Relaxed structures from a DFT study of an O vacancy near the interface of Al2O3 on Al0.25Ga0.75N(0001)

They can include metastable forms and reference structures, such as a clean host or a free molecule. Learned potentials proposed many of the starting structures, and made any amorphous part.

A periodic cell (Al142Ga112H8N150O157, charge +1, net moment 1 μB), relaxed in HSE06:
569
Lattice="11.037 11.47 0 -11.92 11.47 0 -0.3357 -0.4538 23.5157" pbc="T T T"
N -8.437 12.361 0.007
N 3.05 12.355 0.015
N -6.345 14.659 0.032
N 5.13 14.653 0.046
N 2.529 4.009 0.106
N -0.534 4.797 0.114
N -3.641 5.497 0.071
N 0.806 10.086 0.059
N -3.2 13.871 0.147
N 2.083 15.468 0.121
N -0.976 16.262 0.117
N -4.079 16.983 0.061
N 0.344 21.56 0.053
N 0.347 1.687 0.191
N 4.726 6.323 0.156
N -4.564 8.597 0.187
N 3.975 9.323 0.221
N -0.087 13.151 0.201
N 8.275 13.867 0.151
N 4.263 17.763 0.205
N 1.736 7.085 0.277
N -1.441 7.846 0.326
N 6.925 8.604 0.341
N -7.54 9.333 0.253
N -2.365 10.923 0.325
N 9.082 10.908 0.287
N -5.391 11.638 0.316
N 6.084 11.634 0.323
N 1.286 18.551 0.279
N -1.895 19.313 0.314
Ga 2.568 10.62 0.748
Al -6.753 12.933 0.722
Al 4.724 12.939 0.736
Ga 1.737 13.649 0.727
Ga -9.743 13.655 0.716
Ga -4.571 15.189 0.682
Ga 6.9 15.193 0.691
Ga -7.604 15.948 0.745
Ga -1.011 3.01 0.75
Ga 1.216 5.258 0.801
Ga -1.913 6.004 0.809
Ga -4.946 6.767 0.781
Al 3.485 7.579 0.835
Ga -8.922 10.628 0.753
Ga -0.523 11.337 0.806
Ga -1.446 14.471 0.754
Ga 3.873 15.939 0.77
Ga 0.777 16.723 0.807
Ga -2.346 17.468 0.817
Ga -5.391 18.2 0.838
Al 3.04 19.047 0.848
Ga -0.09 19.821 0.847
Ga -0.982 22.814 0.783
Ga 0.351 8.351 0.853
Ga -2.817 9.095 0.898
Al -5.821 9.839 0.861
Al 5.643 9.863 0.916
Al -3.641 12.188 0.878
Al 7.833 12.191 0.878
Ga 8.707 9.108 0.955
N -0.971 2.972 2.702
N 4.31 4.502 2.707
N -4.963 6.801 2.736
N 3.397 7.564 2.724
N -5.827 9.895 2.747
N -8.939 10.673 2.714
N 2.55 10.665 2.711
N -0.534 11.371 2.748
N 10.933 11.373 2.731
N -6.757 12.871 2.666
N 4.724 12.867 2.677
N -9.774 13.644 2.691
N 1.707 13.639 2.7
N -1.411 14.44 2.705
N -4.527 15.202 2.68
N 6.949 15.198 2.688
N 3.866 15.964 2.728
N 2.949 19.034 2.733
N 1.234 5.305 2.753
N -1.873 6.016 2.763
N 6.514 6.793 2.766
N 0.388 8.309 2.792
N -2.761 9.092 2.814
N 5.646 9.9 2.782
N -3.685 12.155 2.756
N 7.794 12.151 2.757
N 0.791 16.773 2.758
N -2.315 17.486 2.767
N -0.058 19.778 2.787
N 8.729 9.095 2.851
Ga 0.358 1.7 3.346
Ga 2.544 3.979 3.337
Ga -7.62 9.37 3.345
Al -5.425 11.657 3.335
Al -8.485 12.405 3.33
Al 2.996 12.4 3.337
Ga -6.289 14.67 3.312
Ga 5.19 14.67 3.323
Ga 2.102 15.446 3.346
Ga -0.535 4.749 3.379
Ga -3.653 5.506 3.358
Ga 4.738 6.284 3.367
Al 1.677 7.046 3.371
Ga -1.417 7.808 3.382
Ga -4.533 8.582 3.404
Ga 6.947 8.583 3.42
Ga 3.854 9.366 3.364
Ga 0.804 10.117 3.395
Ga -2.321 10.891 3.39
Ga 9.161 10.902 3.411
Al 6.056 11.665 3.355
Ga -0.082 13.167 3.354
Ga -3.192 13.945 3.352
Ga 8.287 13.949 3.353
Ga -0.974 16.215 3.384
Ga -4.089 16.967 3.375
Ga 4.304 17.757 3.353
Al 1.235 18.516 3.374
Ga -1.849 19.272 3.402
Ga 0.357 21.59 3.39
N -5.403 11.652 5.236
N -8.52 12.37 5.248
N 0.309 1.722 5.305
N -2.699 2.478 5.312
N 2.543 3.978 5.29
N -0.553 4.708 5.338
N -3.671 5.545 5.311
N -6.688 6.316 5.31
N 4.788 6.316 5.317
N 1.664 7.037 5.27
N -1.446 7.839 5.332
N -7.644 9.39 5.295
N 3.834 9.386 5.308
N -10.659 10.129 5.336
N 0.823 10.128 5.34
N -2.309 10.84 5.343
N 6.078 11.653 5.251
N 2.96 12.366 5.254
N -0.133 13.192 5.311
N -3.142 13.948 5.311
N -6.28 14.688 5.271
N 5.199 14.686 5.28
N 2.099 15.447 5.298
N -0.996 16.177 5.342
N -4.111 17.014 5.321
N 1.219 18.507 5.273
N -1.886 19.307 5.345
N -4.494 8.564 5.355
N 6.985 8.563 5.365
N 9.17 10.844 5.356
Ga 2.094 2.195 5.94
Al -0.977 2.959 5.943
Ga -4.067 3.736 5.917
Ga 4.315 4.505 5.894
Ga 1.221 5.254 5.947
Ga -1.877 6.027 5.92
Al -4.952 6.807 5.908
Al 6.527 6.806 5.917
Ga -8.053 7.584 5.914
Ga 3.422 7.582 5.924
Ga 0.345 8.328 5.935
Al -2.747 9.087 5.929
Al 8.733 9.088 5.938
Ga -5.851 9.871 5.91
Ga 5.628 9.872 5.92
Al -8.931 10.635 5.919
Al 2.546 10.634 5.929
Ga -3.638 12.151 5.922
Ga 7.842 12.156 5.934
Ga -6.748 12.902 5.895
Ga 4.729 12.903 5.904
Ga 1.651 13.663 5.944
Al -1.42 14.427 5.946
Ga -4.51 15.201 5.92
Ga 3.875 15.979 5.891
Ga -2.316 17.494 5.931
Ga -0.093 19.8 5.941
Ga -0.089 -0.077 5.965
Ga -0.534 11.389 5.96
Ga 0.779 16.725 5.95
N 4.269 4.497 7.834
N -4.946 6.808 7.796
N 6.532 6.808 7.803
N -2.726 9.1 7.825
N 8.753 9.101 7.833
N -8.913 10.61 7.821
N 2.566 10.609 7.828
N -6.761 12.918 7.848
N 3.828 15.967 7.832
N -0.056 -0.048 7.922
N 2.058 2.231 7.919
N -0.98 2.907 7.856
N -4.041 3.702 7.87
N 1.251 5.228 7.924
N -1.86 6.013 7.862
N -8.047 7.624 7.867
N 3.431 7.623 7.874
N 0.349 8.316 7.884
N -5.895 9.879 7.858
N 5.585 9.878 7.867
N -0.5 11.42 7.918
N -3.637 12.177 7.882
N 7.843 12.179 7.89
N 4.717 12.918 7.855
N 1.616 13.699 7.923
N -1.422 14.376 7.857
N -4.484 15.171 7.871
N 0.809 16.698 7.926
N -2.302 17.483 7.869
N -0.092 19.788 7.888
Ga -6.721 6.301 8.412
Ga 4.757 6.299 8.418
Ga -4.518 8.62 8.434
Ga 6.961 8.62 8.442
Ga -6.294 14.706 8.441
Ga 5.186 14.708 8.44
Al 0.331 1.693 8.541
Al -2.729 2.453 8.461
Al 2.571 3.972 8.479
Ga -0.571 4.72 8.503
Ga -3.638 5.525 8.466
Ga 1.677 7.053 8.509
Ga -1.421 7.795 8.502
Al -7.623 9.381 8.466
Al 3.856 9.38 8.472
Ga -10.668 10.097 8.537
Ga 0.808 10.095 8.536
Ga -2.285 10.887 8.498
Ga 9.196 10.889 8.502
Ga -5.421 11.664 8.498
Ga 6.059 11.665 8.504
Ga -8.525 12.394 8.506
Ga 2.954 12.394 8.51
Al -0.112 13.16 8.541
Al -3.172 13.92 8.458
Al 2.13 15.442 8.478
Ga -1.012 16.188 8.505
Ga -4.08 16.993 8.47
Ga 1.238 18.524 8.508
Ga -1.861 19.265 8.507
N -2.7 2.475 10.345
N -6.709 6.279 10.333
N 4.77 6.28 10.339
N -3.143 13.942 10.342
N 2.652 3.982 10.393
N -3.666 5.538 10.416
N -4.539 8.699 10.37
N 6.941 8.699 10.378
N -7.624 9.415 10.364
N 3.855 9.414 10.37
N -2.263 10.885 10.446
N 9.217 10.886 10.45
N -6.316 14.742 10.378
N 5.164 14.742 10.377
N 2.211 15.451 10.39
N -4.109 17.008 10.419
N 0.306 1.686 10.494
N -0.601 4.701 10.476
N 1.694 7.028 10.485
N -1.415 7.761 10.451
N -10.626 10.046 10.503
N 0.852 10.044 10.502
N -5.459 11.677 10.462
N 6.022 11.678 10.467
N -8.551 12.364 10.478
N 2.928 12.363 10.48
N -0.137 13.152 10.494
N -1.043 16.169 10.476
N 1.253 18.498 10.483
N -1.857 19.232 10.455
Ga -4.073 3.719 10.92
Ga 1.234 5.2 10.895
Ga -4.514 15.186 10.917
Ga 0.793 16.67 10.891
Al -1.019 2.936 11.042
Al 4.384 4.563 10.989
Ga -4.974 6.868 10.954
Ga 6.505 6.868 10.961
Ga -7.981 7.598 10.97
Ga 3.496 7.598 10.974
Ga -2.731 9.108 10.997
Ga 8.75 9.11 11
Al -5.883 9.908 10.983
Al 5.596 9.91 10.987
Ga -6.795 12.985 11.026
Ga 4.684 12.985 11.026
Al -1.462 14.403 11.039
Al 3.943 16.033 10.985
Ga 2.087 2.232 11.064
Ga 0.34 8.256 11.144
Al -8.923 10.604 11.11
Al 2.554 10.602 11.109
Ga -3.637 12.16 11.053
Ga 7.843 12.162 11.057
Ga 1.645 13.7 11.06
Ga -0.099 19.727 11.143
Ga -1.939 6.012 11.168
Ga -11.976 11.291 11.18
Ga -0.5 11.285 11.182
Ga -2.38 17.481 11.168
H -3.599 12.194 12.593
H 7.885 12.195 12.597
O 1.152 4.988 12.727
O -4.872 7.345 12.721
O 6.605 7.347 12.73
O -6.14 9.9 12.725
O 5.337 9.906 12.729
O 0.707 16.457 12.723
O -7.598 7.476 12.773
O 3.881 7.476 12.779
O -2.404 8.958 12.821
O -7.179 13.496 12.847
O 4.304 13.486 12.849
O -4.58 14.839 12.753
O 6.898 14.839 12.755
O -7.182 16.233 12.757
O 4.294 16.227 12.752
O -2.843 20.433 12.826
O -1.07 2.977 12.871
O -8.88 10.792 12.909
O 2.595 10.788 12.907
O -1.511 14.444 12.868
O 1.881 2.426 12.991
O -2.469 6.113 13.007
O -0.237 10.722 12.991
O 1.442 13.894 12.987
O -2.912 17.585 13.007
O -0.675 22.205 12.989
O 0.239 7.874 13.051
O -0.206 19.347 13.052
Al -3.316 7.646 13.553
Al -6.224 14.854 13.626
Al 5.254 14.852 13.628
Al -3.753 19.119 13.555
Al 0.518 3.552 13.667
Al -6.15 8.285 13.69
Al 5.325 8.294 13.689
Al -3.158 14.315 13.746
Al 0.079 15.017 13.658
Al -2.717 2.848 13.752
Al 3.993 6.037 13.803
Al 0.836 6.371 13.789
Al -7.304 10.724 13.827
Al 4.169 10.738 13.83
Al 3.553 17.506 13.797
Al 0.394 17.841 13.784
Al -0.9 9.191 13.94
Al -1.33 20.679 13.934
Al -8.589 13.631 13.985
Al 2.891 13.628 13.981
Al 1.145 11.149 14.188
Al -10.331 11.16 14.192
O -0.364 5.37 14.616
O -3.225 12.747 14.623
O 8.256 12.748 14.631
O -0.81 16.845 14.61
O 2.41 6.166 14.66
O 1.968 17.637 14.651
Al -2.146 5.707 14.793
O -4.505 8.556 14.752
O 6.972 8.551 14.763
O -6.376 11.866 14.813
O 5.112 11.865 14.82
O 3.715 14.995 14.846
Al -2.591 17.172 14.79
O -6.368 6.773 14.911
O 5.098 6.782 14.929
O -7.227 9.3 14.864
O 4.25 9.306 14.863
O -7.766 14.999 14.853
O -1.882 7.601 14.993
O -8.822 12.164 15.001
O 2.67 12.154 14.993
O -2.354 19.069 15.004
O 0.443 0.8 15.07
O -2.447 3.955 15.055
O 0.764 9.649 15.132
O -1.991 10.19 15.116
O 9.49 10.189 15.117
O 0.006 12.268 15.061
O -5.225 14.377 15.086
O 6.255 14.375 15.092
O -2.89 15.42 15.052
O 0.31 21.123 15.124
Al -1.746 11.912 15.255
Al 9.731 11.912 15.263
O 0.836 3.35 15.405
Al -4.872 12.547 15.43
Al 6.611 12.55 15.438
O 0.397 14.821 15.395
O -3.95 5.849 15.537
O -4.398 17.31 15.539
Al -3.464 9.537 15.835
Al 8.025 9.525 15.836
Al -4.964 7.235 16.005
Al 6.513 7.225 15.998
Al -3.972 4.136 16.185
Al -4.41 15.597 16.182
Al -0.124 4.735 16.335
Al -0.557 16.206 16.325
Al 2.361 6.336 16.43
O -4.204 11.005 16.399
O 7.281 10.989 16.401
Al -7.406 12.216 16.351
Al 4.079 12.221 16.35
Al 1.915 17.811 16.422
Al 4.029 9.029 16.544
Al 0.548 1.926 16.559
Al -7.448 9.022 16.552
Al 0.11 13.395 16.552
Al -7.557 15.318 16.595
Al 3.918 15.328 16.587
O -8.966 8.095 16.731
O 2.525 8.09 16.746
O -1.164 1.271 16.79
O -1.73 5.694 16.837
Al 0.996 9.11 16.779
O -1.604 12.745 16.779
O -2.174 17.155 16.829
Al 0.548 20.574 16.769
O 0.758 6.108 16.905
Al -1.832 7.475 16.909
O 0.305 17.595 16.889
Al -2.279 18.932 16.907
O -3.488 8.175 16.983
O -5.768 12.797 17.032
O 5.718 12.779 17.046
O -3.947 19.638 17.012
O -8.105 13.729 17.14
O 3.385 13.731 17.134
O -6.167 7.942 17.221
O 5.322 7.949 17.239
O -5.981 15.881 17.236
O 5.494 15.882 17.234
O 3.301 5.122 17.315
O -0.658 8.766 17.312
O -7.532 10.654 17.296
O 3.954 10.653 17.298
O 2.834 16.579 17.29
O -1.113 20.23 17.3
O -0.651 14.874 17.549
O -0.214 3.401 17.56
O -2.987 3.695 17.672
O -3.431 15.165 17.678
Al -4.754 11.747 17.922
Al 6.732 11.721 17.923
Al -2.305 13.844 17.95
Al -1.869 2.376 17.953
O -10.421 12.797 18.014
O 1.068 12.794 17.997
O -9.929 9.799 18.364
O 1.582 9.801 18.371
Al -2.827 16.704 18.548
Al -2.401 5.24 18.562
O 8.047 12.546 18.641
O -3.43 12.565 18.643
Al -8.672 13.697 18.812
Al 2.822 13.71 18.808
O -1.744 7.13 18.879
Al -6.415 7.584 18.943
Al 5.047 7.608 18.945
O -2.2 18.585 18.873
Al -1.203 9.19 18.99
Al -6.016 16.006 19.046
Al -1.64 20.651 18.976
O 5.909 10.634 19.067
O -5.579 10.701 19.083
Al -10.418 11.376 19.105
Al 1.077 11.383 19.102
Al 5.444 16.018 19.053
O 2.098 3.592 19.221
Al 2.933 5.213 19.237
O 8.661 9.938 19.21
O -2.795 10.014 19.221
Al -7.398 10.567 19.209
Al 4.076 10.586 19.203
O -0.631 10.909 19.19
O 1.659 15.06 19.214
Al 2.486 16.686 19.244
O -1.103 22.375 19.192
Al 0.267 3.359 19.34
O 4.693 5.951 19.334
O -7.743 8.73 19.259
O 3.752 8.742 19.29
Al -0.166 14.826 19.331
O 4.205 17.391 19.305
O 1.7 6.564 19.366
O 1.241 18.029 19.366
O -0.939 2.058 19.497
O -0.841 4.841 19.502
Al 1.939 8.365 19.532
O -8.529 11.991 19.472
O 2.956 12.003 19.465
O -1.366 13.525 19.481
O -7.149 14.686 19.525
O 4.336 14.67 19.531
O -1.275 16.307 19.49
Al 1.502 19.832 19.526
O -3.953 5.119 19.577
Al 7.082 9.458 19.616
Al -2.076 11.85 19.561
Al 9.392 11.861 19.57
O -4.393 16.636 19.564
Al -0.181 6.567 19.697
Al -4.374 9.603 19.726
Al -0.623 18.032 19.69
O -4.993 8.014 19.812
O 0.133 8.426 19.973
O -0.326 19.887 19.965
O -10.35 11.122 21.013
O 1.154 11.113 21.017
O 0.542 3.532 21.218
O 3.064 5.049 21.159
O -7.503 10.529 21.187
O 4.001 10.556 21.178
O -5.213 13.475 21.208
O 6.248 13.461 21.223
O 0.097 14.995 21.218
O 2.598 16.506 21.175
O -9.435 8.589 21.344
O 2.082 8.582 21.345
O -2.638 11.994 21.287
O 8.777 11.956 21.273
O 7.188 9.515 21.389
O -8.52 13.675 21.419
O 2.955 13.674 21.43
Al -6.704 14.318 21.416
Al 4.769 14.33 21.418
O -6.115 16.138 21.407
O 5.343 16.148 21.425
O -2.558 3.757 21.478
Al -3.898 5.044 21.518
O -0.668 6.284 21.46
O 4.98 7.604 21.473
O -4.25 9.673 21.497
Al -8.745 11.843 21.538
O -3.001 15.24 21.468
Al -4.337 16.51 21.509
O -1.144 17.744 21.45
O -3.47 6.84 21.609
O -6.665 7.558 21.601
O -1.459 9.192 21.62
Al 0.481 9.51 21.629
Al 2.739 11.853 21.55
O -3.968 18.356 21.562
O -1.929 20.651 21.604
Al 0.028 20.983 21.622
Al 2.239 3.564 21.737
Al -0.899 4.462 21.714
Al -1.337 15.923 21.717
Al 4.504 5.821 21.799
Al -4.863 7.991 21.757
Al -3.599 13.5 21.766
Al 7.863 13.503 21.773
Al 1.79 15.026 21.752
Al -7.814 8.923 21.903
Al 3.706 8.949 21.87
Al 4.019 17.282 21.853
Al -1.858 7.456 22.014
Al 8.69 10.347 21.976
Al -2.736 10.389 22.021
Al -2.31 18.926 22.002
Al 6.649 7.983 22.059
H 0.01 1.219 22.688
H -0.43 12.677 22.698
H 1.364 6.654 22.775
H -5.697 11.158 22.808
H 5.745 11.169 22.814
H 0.929 18.119 22.776
